Relaxed crystal structures

MgCdZn2Te4 (R3m), relaxed in r2SCAN+rVV10:
{"group": "R3m", "cell": {"a": 4.44, "c": 43.864}, "sites": [["Cd", "3a", 0, 0, 0], ["Te", "3a", 0, 0, 0.0642], ["Zn", "3a", 0, 0, 0.2485], ["Te", "3a", 0, 0, 0.3086], ["Mg", "3a", 0, 0, 0.4993], ["Te", "3a", 0, 0, 0.5631], ["Zn", "3a", 0, 0, 0.7495], ["Te", "3a", 0, 0, 0.8098]]}

MgCdZn2Te4 (Cm), relaxed in r2SCAN+rVV10:
{"group": "Cm", "cell": {"a": 14.854, "b": 4.442, "c": 7.68, "beta": 99.97}, "sites": [["Cd", "2a", 0, 0, 0], ["Mg", "2a", 0.4996, 0, 0.4978], ["Zn", "2a", 0.2475, 0, 0.7484], ["Zn", "2a", 0.7481, 0, 0.25], ["Te", "2a", 0.1928, 0, 0.0642], ["Te", "2a", 0.6903, 0, 0.5633], ["Te", "2a", 0.4277, 0, 0.8039], ["Te", "2a", 0.9287, 0, 0.3135]]}

MgCdZn2Te4 (Pm), relaxed in r2SCAN+rVV10:
{"group": "Pm", "cell": {"a": 7.342, "b": 4.423, "c": 7.646, "beta": 89.99}, "sites": [["Cd", "1a", 0, 0, 0], ["Mg", "1b", -0.0023, 0.5, 0.5027], ["Te", "1a", 0.3835, 0, 0.0012], ["Te", "1b", 0.3777, 0.5, 0.5018], ["Zn", "1a", 0.4943, 0, 0.6672], ["Zn", "1b", 0.4942, 0.5, 0.1686], ["Te", "1a", 0.8543, 0, 0.6632], ["Te", "1b", 0.8538, 0.5, 0.1721]]}

CdZn2BeTe4 (P-4m2), relaxed in r2SCAN+rVV10:
{"group": "P-4m2", "cell": {"a": 4.276, "c": 12.341}, "sites": [["Be", "1a", 0, 0, 0], ["Cd", "1d", 0, 0, 0.5], ["Zn", "2f", 0.5, 0.5, 0.2316], ["Te", "2g", 0, 0.5, 0.1064], ["Te", "2g", 0, 0.5, 0.645]]}

HgZnBe2Te4 (P-4m2), relaxed in r2SCAN+rVV10:
{"group": "P-4m2", "cell": {"a": 4.189, "c": 12.164}, "sites": [["Zn", "1a", 0, 0, 0], ["Hg", "1d", 0, 0, 0.5], ["Be", "2f", 0.5, 0.5, 0.2403], ["Te", "2g", 0, 0.5, 0.1296], ["Te", "2g", 0, 0.5, 0.6514]]}

HgZnBe2Te4 (Pmm2), relaxed in r2SCAN+rVV10:
{"group": "Pmm2", "cell": {"a": 4.193, "b": 4.189, "c": 12.177}, "sites": [["Zn", "1a", 0, 0, 0], ["Te", "1b", 0, 0.5, 0.1298], ["Be", "1d", 0.5, 0.5, 0.2396], ["Te", "1c", 0.5, 0, 0.3512], ["Be", "1a", 0, 0, 0.463], ["Te", "1b", 0, 0.5, 0.571], ["Hg", "1d", 0.5, 0.5, 0.722], ["Te", "1c", 0.5, 0, 0.8729]]}

HgZnBe2Te4 (Pc), relaxed in r2SCAN+rVV10:
{"group": "Pn", "cell": {"a": 8.419, "b": 7.232, "c": 6.936, "beta": 89.95}, "sites": [["Be", "2a", 0.125, 0.8222, 0], ["Be", "2a", 0.3738, 0.3294, -0.001], ["Hg", "2a", 0.123, 0.1654, 0.5068], ["Zn", "2a", 0.3761, 0.663, 0.4996], ["Te", "2a", 0.1128, 0.8037, 0.3539], ["Te", "2a", 0.3974, 0.3286, 0.353], ["Te", "2a", 0.1365, 0.1496, 0.9087], ["Te", "2a", 0.3513, 0.6467, 0.8789]]}
